Relaxed crystal structures

LuSe (Fm-3m), relaxed in r2SCAN:
{"group": "Fm-3m", "cell": {"a": 5.606}, "sites": [["Lu", "4a", 0, 0, 0], ["Se", "4b", 0.5, 0.5, 0.5]]}

NaScSe2 (P-3m1), relaxed in r2SCAN:
{"group": "P-3m1", "cell": {"a": 3.9, "c": 7.052}, "sites": [["Sc", "1a", 0, 0, 0], ["Na", "1b", 0, 0, 0.5], ["Se", "2d", "1/3", "2/3", 0.2176]]}

LiYSe2 (I41/amd), relaxed in r2SCAN:
{"group": "I4_1/amd", "origin": 1, "cell": {"a": 5.675, "c": 11.608}, "sites": [["Y", "4a", 0, 0, 0], ["Li", "4b", 0, 0, 0.5], ["Se", "8e", 0, 0, 0.2453]]}

NaScSe2 (Pmmn), relaxed in r2SCAN:
{"group": "Pmmn", "origin": 2, "cell": {"a": 3.892, "b": 5.6, "c": 8.433}, "sites": [["Na", "2a", 0.25, 0.25, 0.111], ["Sc", "2a", 0.25, 0.25, 0.6284], ["Se", "2b", 0.25, 0.75, 0.1589], ["Se", "2b", 0.25, 0.75, 0.6017]]}

NaScSe2 (Fd-3m), relaxed in r2SCAN:
{"group": "Fd-3m", "origin": 2, "cell": {"a": 11.327}, "sites": [["Na", "16c", 0, 0, 0], ["Sc", "16d", 0.5, 0.5, 0.5], ["Se", "32e", 0.2588, 0.2588, 0.2588]]}

NaScSe2 (P21/m), relaxed in r2SCAN:
{"group": "P2_1/m", "cell": {"a": 8.334, "b": 3.909, "c": 11.873, "beta": 108.39}, "sites": [["Na", "2e", 0.4436, 0.25, 0.1238], ["Na", "2e", 0.3291, 0.75, 0.3728], ["Sc", "2e", 0.9442, 0.25, 0.1263], ["Sc", "2e", 0.8122, 0.75, 0.3758], ["Se", "2e", 0.1655, 0.75, 0.1152], ["Se", "2e", 0.7238, 0.75, 0.1347], ["Se", "2e", 0.0475, 0.25, 0.3745], ["Se", "2e", 0.5978, 0.25, 0.3762]]}

NaScSe2 (Cmmm), relaxed in r2SCAN:
{"group": "Cmmm", "cell": {"a": 7.985, "b": 11.27, "c": 8.08}, "sites": [["Na", "4l", 0, 0.5, 0.2614], ["Na", "4f", 0.25, 0.25, 0.5], ["Sc", "4k", 0, 0, 0.2588], ["Sc", "4e", 0.25, 0.25, 0], ["Se", "4g", 0.2365, 0, 0], ["Se", "4h", 0.2267, 0, 0.5], ["Se", "8n", 0, 0.2412, 0.226]]}

TlYSe2 (R-3m), relaxed in r2SCAN:
{"group": "R-3m", "cell": {"a": 4.17, "c": 23.23}, "sites": [["Tl", "3a", 0, 0, 0], ["Y", "3b", 0, 0, 0.5], ["Se", "6c", 0, 0, 0.2348]]}
